Relaxed structures: Fm-3m BaF2(111) on Fm-3m K2PdCl6(111)

7 cells of BaF2(111) on 3 of K2PdCl6(111), with [12-3] along [1-21]; the film is strained by +2.3% and +2.3% in the plane and −1.8% along its normal. The learned potential PET-MAD placed the film on the substrate, for up to three pairs of terminations. DFT then relaxed up to 6 Å on each side of the interface, with the rest of the substrate held and the rest of the film rigid, and the same atoms of each slab alone.

The interface (42 Ba, 72 Cl, 84 F, 24 K and 12 Pd atoms), relaxed in r2SCAN+rVV10:
234
Lattice="0 11.7823 0 -10.2037 -5.8911 0 0 0 56" pbc="T T F"
Cl -6.8 -1.905 7.523
Cl -8.45 0.95 7.526
Cl -5.149 0.952 7.524
Cl -1.647 0.95 7.526
Cl -10.201 3.986 7.523
Cl -3.398 3.986 7.523
Cl -8.55 6.844 7.524
Cl -5.048 6.841 7.526
Cl -1.747 6.844 7.524
K -10.198 -1.968 7.729
K -6.796 3.923 7.729
K -3.395 9.814 7.729
Pd -6.796 -0.002 8.85
Pd -10.197 5.889 8.85
Pd -3.395 5.889 8.85
Cl -10.201 -4.013 10.219
Cl -8.425 -0.945 10.217
Cl -5.167 -0.942 10.22
Cl -6.8 1.878 10.219
Cl -8.569 4.949 10.22
Cl -5.024 4.946 10.217
Cl -1.766 4.949 10.22
Cl -3.399 7.77 10.219
Cl -1.622 10.837 10.217
K -10.198 1.963 10.302
K -3.396 1.963 10.302
K -6.797 7.854 10.302
Cl -8.444 -2.98 13.132
Cl -5.161 -2.98 13.132
K -6.803 0 13.084
K 0 0 13.084
Cl -3.401 0.068 13.132
Cl -8.562 2.911 13.132
Cl -5.043 2.911 13.132
Cl -1.76 2.912 13.132
K -3.401 5.891 13.084
Cl -6.803 5.959 13.132
Cl 0 5.959 13.132
Cl -1.642 8.803 13.132
Pd -6.803 -3.927 14.473
Pd -3.401 1.964 14.473
Pd 0 7.855 14.473
Cl -8.444 -4.875 15.813
Cl -6.803 -2.032 15.813
Cl -8.562 1.016 15.813
Cl -5.043 1.016 15.813
Cl -1.76 1.016 15.813
Cl -3.401 3.859 15.813
Cl -5.161 6.907 15.813
Cl -1.642 6.907 15.813
Cl 0 9.75 15.813
K -3.401 -1.964 15.861
K -6.803 3.927 15.861
K 0 3.927 15.861
K -6.803 -3.927 18.639
K -3.401 1.964 18.639
K 0 7.855 18.639
Cl -8.562 -1.016 18.687
Cl -5.043 -1.016 18.687
Cl -1.76 -1.016 18.687
Cl -6.803 2.032 18.687
Cl 0 2.032 18.687
Cl -8.444 4.875 18.687
Cl -5.161 4.875 18.687
Cl -1.642 4.875 18.687
Cl -3.401 7.923 18.687
Pd -3.401 -1.964 20.027
Pd -6.803 3.927 20.027
Pd 0 3.927 20.027
Cl -8.562 -2.912 21.367
Cl -5.043 -2.912 21.367
Cl -3.401 -0.068 21.367
K -6.803 0 21.416
K 0 0 21.416
Cl -8.444 2.98 21.367
Cl -5.161 2.98 21.367
Cl -1.642 2.98 21.367
Cl -6.803 5.823 21.367
Cl 0 5.823 21.367
K -3.401 5.891 21.416
Cl -1.76 8.871 21.367
K -0.03 3.836 24.216
K -6.869 3.994 24.217
Cl -3.482 4.011 24.215
Cl -1.739 6.762 24.216
Cl -4.993 6.896 24.216
K -3.313 9.837 24.218
Cl -8.591 -4.877 24.276
Cl -6.676 -1.871 24.262
Cl -8.489 0.82 24.262
Cl -1.692 0.886 24.276
Cl -5.252 1.044 24.263
Cl -10.133 3.979 24.282
Pd -6.806 -0.002 25.631
Pd -0.004 -0.001 25.627
Pd -3.405 5.889 25.578
K -3.567 2.123 26.821
K -0.063 7.628 26.824
K -6.586 7.911 26.822
Cl -8.41 -1.102 26.924
Cl -5.053 -0.841 26.925
Cl -6.957 1.935 26.925
Cl -1.806 4.848 26.909
Cl -5.106 5.023 26.909
Cl -3.303 7.795 26.91
Cl -0.096 1.87 26.98
Cl -8.543 5.037 26.987
Cl -1.576 10.771 26.987
F -3.845 3.113 29.233
F -0.789 6.885 29.234
F -5.585 7.645 29.233
F -6.808 -0.011 29.746
F -9.692 -3.332 29.769
F -2.49 -0.851 29.767
F -8.241 4.146 29.765
Ba -3.406 5.88 30.041
Ba -4.901 -1.69 30.275
Ba -9.215 -0.824 30.275
Ba -1.902 1.657 30.317
Ba -6.308 2.479 30.275
Ba -7.815 6.687 30.317
Ba -0.502 9.293 30.319
F -1.546 4.293 31.024
F -5.711 5.061 31.025
F -2.963 8.284 31.025
F -7.269 -2.573 31.148
F -4.358 0.87 31.147
F -8.795 1.669 31.148
F -0.005 11.77 31.154
F -3.407 5.879 32.774
F -4.853 -1.708 32.88
F -9.254 -0.856 32.88
F -1.934 1.699 32.894
F -6.316 2.529 32.88
F -7.763 6.695 32.894
F -0.522 9.245 32.895
Ba -7.301 -2.536 33.741
Ba -4.375 0.823 33.741
Ba -8.747 1.677 33.741
Ba -1.478 4.221 33.706
Ba -5.807 5.038 33.706
Ba -2.935 8.379 33.707
Ba -0.005 11.771 33.765
F -9.723 -3.378 34.571
F -2.435 -0.853 34.571
F -6.808 -0.012 34.571
F -3.892 3.355 34.571
F -8.265 4.196 34.571
F -0.977 6.721 34.571
F -5.35 7.563 34.571
F -7.294 -2.536 36.371
F -4.379 0.831 36.371
F -8.752 1.672 36.371
F -1.463 4.197 36.371
F -5.836 5.039 36.371
F -2.921 8.405 36.371
F -0.005 11.771 36.371
Ba -9.723 -3.378 37.215
Ba -2.434 -0.853 37.215
Ba -6.808 -0.011 37.215
Ba -3.892 3.355 37.215
Ba -8.265 4.197 37.215
Ba -0.977 6.721 37.215
Ba -5.35 7.563 37.215
F -4.864 -1.695 38.06
F -9.237 -0.853 38.06
F -1.949 1.671 38.06
F -6.322 2.513 38.06
F -3.406 5.879 38.06
F -7.779 6.721 38.06
F -0.491 9.246 38.06
F -9.723 -3.377 39.86
F -2.435 -0.853 39.86
F -6.808 -0.011 39.86
F -3.893 3.356 39.86
F -8.266 4.197 39.86
F -0.977 6.722 39.86
F -5.35 7.563 39.86
Ba -4.864 -1.694 40.705
Ba -9.237 -0.853 40.705
Ba -1.949 1.672 40.705
Ba -6.322 2.513 40.705
Ba -3.406 5.88 40.705
Ba -7.779 6.721 40.705
Ba -0.491 9.246 40.705
F -7.293 -2.537 41.549
F -4.378 0.83 41.549
F -8.751 1.671 41.549
F -1.463 4.196 41.549
F -5.836 5.038 41.549
F -2.92 8.404 41.549
F -0.005 11.771 41.549
F -4.864 -1.694 43.349
F -9.238 -0.852 43.349
F -1.949 1.672 43.349
F -6.322 2.514 43.349
F -3.407 5.88 43.349
F -7.78 6.722 43.349
F -0.491 9.247 43.349
Ba -7.299 -2.536 44.206
Ba -4.384 0.83 44.206
Ba -8.757 1.672 44.206
Ba -1.468 4.196 44.206
Ba -5.841 5.038 44.206
Ba -2.926 8.404 44.206
Ba -0.011 11.771 44.206
F -9.722 -3.376 45.069
F -2.433 -0.851 45.069
F -6.806 -0.009 45.069
F -3.891 3.357 45.069
F -8.264 4.199 45.069
F -0.976 6.724 45.069
F -5.349 7.565 45.069
F -7.293 -2.538 46.83
F -4.378 0.828 46.83
F -8.751 1.67 46.83
F -1.463 4.194 46.83
F -5.836 5.036 46.83
F -2.92 8.402 46.83
F -0.005 11.769 46.83
Ba -9.725 -3.382 47.684
Ba -2.436 -0.857 47.684
Ba -6.809 -0.016 47.684
Ba -3.894 3.351 47.684
Ba -8.267 4.192 47.684
Ba -0.979 6.717 47.684
Ba -5.351 7.559 47.684
F -4.862 -1.695 48.437
F -9.235 -0.853 48.437
F -1.946 1.672 48.437
F -6.319 2.513 48.437
F -3.404 5.88 48.437
F -7.777 6.721 48.437
F -0.489 9.246 48.437

The strained slab of Fm-3m BaF2(111) alone (42 Ba and 84 F atoms), relaxed in r2SCAN+rVV10:
126
Lattice="0 11.7823 0 -10.2037 -5.8911 0 0 0 32" pbc="T T F"
F -9.722 -3.381 6.528
F -2.428 -0.859 6.524
F -6.804 -0.017 6.523
F -3.889 3.35 6.524
F -8.263 4.193 6.526
F -0.975 6.716 6.526
F -5.346 7.556 6.523
Ba -4.866 -1.699 7.275
Ba -9.236 -0.857 7.276
Ba -1.949 1.668 7.275
Ba -6.322 2.508 7.276
Ba -3.407 5.875 7.276
Ba -7.778 6.717 7.276
Ba -0.492 9.244 7.276
F -7.288 -2.538 8.13
F -4.376 0.826 8.128
F -8.748 1.667 8.13
F -1.46 4.193 8.133
F -5.833 5.034 8.131
F -2.92 8.397 8.132
F -0.002 11.767 8.131
F -4.863 -1.693 9.892
F -9.235 -0.852 9.892
F -1.947 1.67 9.891
F -6.32 2.512 9.893
F -3.406 5.878 9.891
F -7.778 6.722 9.89
F -0.49 9.246 9.889
Ba -7.292 -2.538 10.756
Ba -4.377 0.83 10.755
Ba -8.751 1.67 10.755
Ba -1.462 4.195 10.753
Ba -5.838 5.036 10.755
Ba -2.92 8.402 10.753
Ba -0.006 11.77 10.754
F -9.72 -3.379 11.611
F -2.432 -0.855 11.611
F -6.805 -0.013 11.611
F -3.89 3.353 11.611
F -8.263 4.195 11.611
F -0.974 6.72 11.611
F -5.347 7.561 11.611
F -7.291 -2.537 13.411
F -4.376 0.83 13.411
F -8.749 1.671 13.411
F -1.461 4.196 13.411
F -5.834 5.037 13.411
F -2.918 8.404 13.411
F -0.003 11.77 13.411
Ba -9.72 -3.379 14.255
Ba -2.432 -0.854 14.255
Ba -6.805 -0.012 14.255
Ba -3.89 3.354 14.255
Ba -8.263 4.196 14.255
Ba -0.974 6.72 14.255
Ba -5.347 7.562 14.255
F -4.862 -1.696 15.1
F -9.235 -0.855 15.1
F -1.946 1.67 15.1
F -6.319 2.512 15.1
F -3.404 5.878 15.1
F -7.777 6.72 15.1
F -0.488 9.245 15.1
F -9.721 -3.378 16.9
F -2.433 -0.854 16.9
F -6.806 -0.012 16.9
F -3.89 3.354 16.9
F -8.263 4.196 16.9
F -0.975 6.721 16.9
F -5.348 7.562 16.9
Ba -4.861 -1.696 17.745
Ba -9.235 -0.854 17.745
Ba -1.946 1.671 17.745
Ba -6.319 2.512 17.745
Ba -3.404 5.879 17.745
Ba -7.777 6.72 17.745
Ba -0.488 9.245 17.745
F -7.291 -2.538 18.589
F -4.376 0.829 18.589
F -8.749 1.67 18.589
F -1.46 4.195 18.589
F -5.833 5.037 18.589
F -2.918 8.403 18.589
F -0.003 11.769 18.589
F -4.862 -1.695 20.389
F -9.235 -0.854 20.389
F -1.947 1.671 20.389
F -6.32 2.513 20.389
F -3.404 5.879 20.389
F -7.777 6.721 20.389
F -0.489 9.245 20.389
Ba -7.296 -2.538 21.246
Ba -4.381 0.829 21.246
Ba -8.754 1.67 21.246
Ba -1.466 4.195 21.246
Ba -5.839 5.037 21.246
Ba -2.923 8.403 21.246
Ba -0.008 11.77 21.246
F -9.719 -3.377 22.108
F -2.431 -0.852 22.108
F -6.804 -0.01 22.108
F -3.889 3.356 22.108
F -8.261 4.198 22.108
F -0.973 6.722 22.108
F -5.346 7.564 22.108
F -7.291 -2.54 23.87
F -4.376 0.827 23.87
F -8.749 1.668 23.87
F -1.46 4.193 23.87
F -5.833 5.035 23.87
F -2.918 8.401 23.87
F -0.003 11.768 23.87
Ba -9.722 -3.383 24.724
Ba -2.434 -0.858 24.724
Ba -6.807 -0.017 24.724
Ba -3.891 3.35 24.724
Ba -8.264 4.191 24.724
Ba -0.976 6.716 24.724
Ba -5.349 7.557 24.724
F -4.859 -1.696 25.477
F -9.232 -0.854 25.477
F -1.944 1.671 25.477
F -6.317 2.512 25.477
F -3.402 5.878 25.477
F -7.775 6.72 25.477
F -0.486 9.245 25.477
